Relaxed structures: Fm-3m Ag(111) on I-42d SiO2(101)

6 cells of Ag(111) on 2 of SiO2(101), with [1-21] along [010]; the film is strained by +1.4% and −2.3% in the plane and +0.4% along its normal. The learned potential PET-MAD placed the film on the substrate, for up to three pairs of terminations. DFT then relaxed up to 6 Å on each side of the interface, with the rest of the substrate held and the rest of the film rigid, and the same atoms of each slab alone.

The strained slab of Fm-3m Ag(111) alone (Ag30), relaxed in r2SCAN+rVV10:
30
Lattice="4.8856 0 0 0 8.7825 0 0 0 23.04" pbc="T T F"
Ag 2.356 0.23 6.795
Ag 4.799 1.694 6.795
Ag 2.356 3.157 6.795
Ag 4.799 4.621 6.795
Ag 2.356 6.085 6.795
Ag 4.799 7.548 6.795
Ag 4.045 0.23 9.154
Ag 1.603 1.693 9.154
Ag 4.045 3.157 9.154
Ag 1.602 4.621 9.154
Ag 4.045 6.085 9.154
Ag 1.602 7.548 9.154
Ag 0.865 0.23 11.52
Ag 3.307 1.694 11.52
Ag 0.865 3.157 11.52
Ag 3.307 4.621 11.52
Ag 0.865 6.085 11.52
Ag 3.307 7.549 11.52
Ag 2.536 0.23 13.872
Ag 0.094 1.694 13.872
Ag 2.536 3.158 13.872
Ag 0.094 4.621 13.872
Ag 2.536 6.085 13.872
Ag 0.094 7.549 13.872
Ag 4.2 0.23 16.247
Ag 1.757 1.694 16.247
Ag 4.2 3.158 16.247
Ag 1.757 4.621 16.247
Ag 4.2 6.085 16.247
Ag 1.757 7.549 16.247

The interface (Ag30O40Si20), relaxed in r2SCAN+rVV10:
90
Lattice="4.8856 0 0 0 8.7825 0 0 0 46.08" pbc="T T F"
O 3.47 1.858 6.992
O 1.534 0.347 8.305
Si 2.911 1.29 8.287
O 3.865 0.23 9.184
Si 0.498 8.667 9.376
O 2.578 2.36 9.549
O 0.556 7.126 9.889
O 0.921 0.889 10.984
Si 2.224 2.092 11.055
O 3.499 5.453 11.065
Si 4.723 6.504 11.218
O 1.781 3.452 11.788
O 3.388 1.499 12.007
O 4.134 7.805 12
Si 2.342 4.955 12.106
O 1.038 5.882 12.077
Si 4.638 0.527 12.191
O 0.527 0.708 13.586
O 2.97 5.099 13.586
Si 0 0.629 15.109
Si 2.443 5.02 15.109
O 1.221 3.969 15.178
O 3.664 8.36 15.178
O 4.359 2.066 15.616
O 1.916 6.458 15.616
O 1.221 0.164 16.054
Si 0 3.504 16.124
O 3.664 4.555 16.054
Si 2.443 7.895 16.124
O 0.527 3.425 17.646
O 2.97 7.816 17.646
O 3.664 2.295 19.238
Si 0 3.347 19.169
O 1.221 6.687 19.238
Si 2.443 7.738 19.169
O 1.916 0.393 19.676
O 4.359 4.784 19.676
O 1.221 2.882 20.114
O 3.664 7.273 20.114
Si 2.443 1.831 20.184
Si 0 6.222 20.184
O 2.97 1.752 21.706
O 0.527 6.143 21.706
O 0.893 0.987 23.104
Si 2.352 1.678 23.196
Si 0.409 6.028 23.316
O 4.288 4.834 23.734
O 2.251 3.151 23.833
O 1.862 5.736 23.939
O 4.775 7.424 23.905
O 3.324 0.757 24.074
Si 4.833 0.219 24.177
Si 2.843 4.544 24.4
O 0.529 0.518 25.647
O 2.957 4.49 26.019
O 3.544 2.01 26.737
O 1.109 2.852 26.847
Si 0.194 1.498 26.889
Si 2.652 3.323 27.135
O 0.389 0.706 28.262
Ag 3.545 3.707 29.485
Ag 1.142 5.086 29.568
Ag 3.62 6.533 29.65
Ag 3.518 0.698 29.731
Ag 1.207 7.892 29.654
Ag 1.172 2.278 29.792
Ag 1.901 0.69 32.014
Ag 4.319 2.193 32.003
Ag 4.374 5.067 31.976
Ag 1.918 6.551 31.997
Ag 4.349 8.009 32.02
Ag 1.909 3.641 32.051
Ag 0.189 0.7 34.379
Ag 2.631 2.164 34.379
Ag 0.189 3.628 34.379
Ag 2.631 5.091 34.379
Ag 0.189 6.555 34.379
Ag 2.631 8.019 34.379
Ag 3.402 0.701 36.731
Ag 0.959 2.164 36.731
Ag 3.402 3.628 36.731
Ag 0.959 5.092 36.731
Ag 3.402 6.556 36.731
Ag 0.959 8.019 36.731
Ag 1.739 0.701 39.106
Ag 4.182 2.164 39.106
Ag 1.739 3.628 39.106
Ag 4.182 5.092 39.106
Ag 1.739 6.556 39.106
Ag 4.182 8.019 39.106
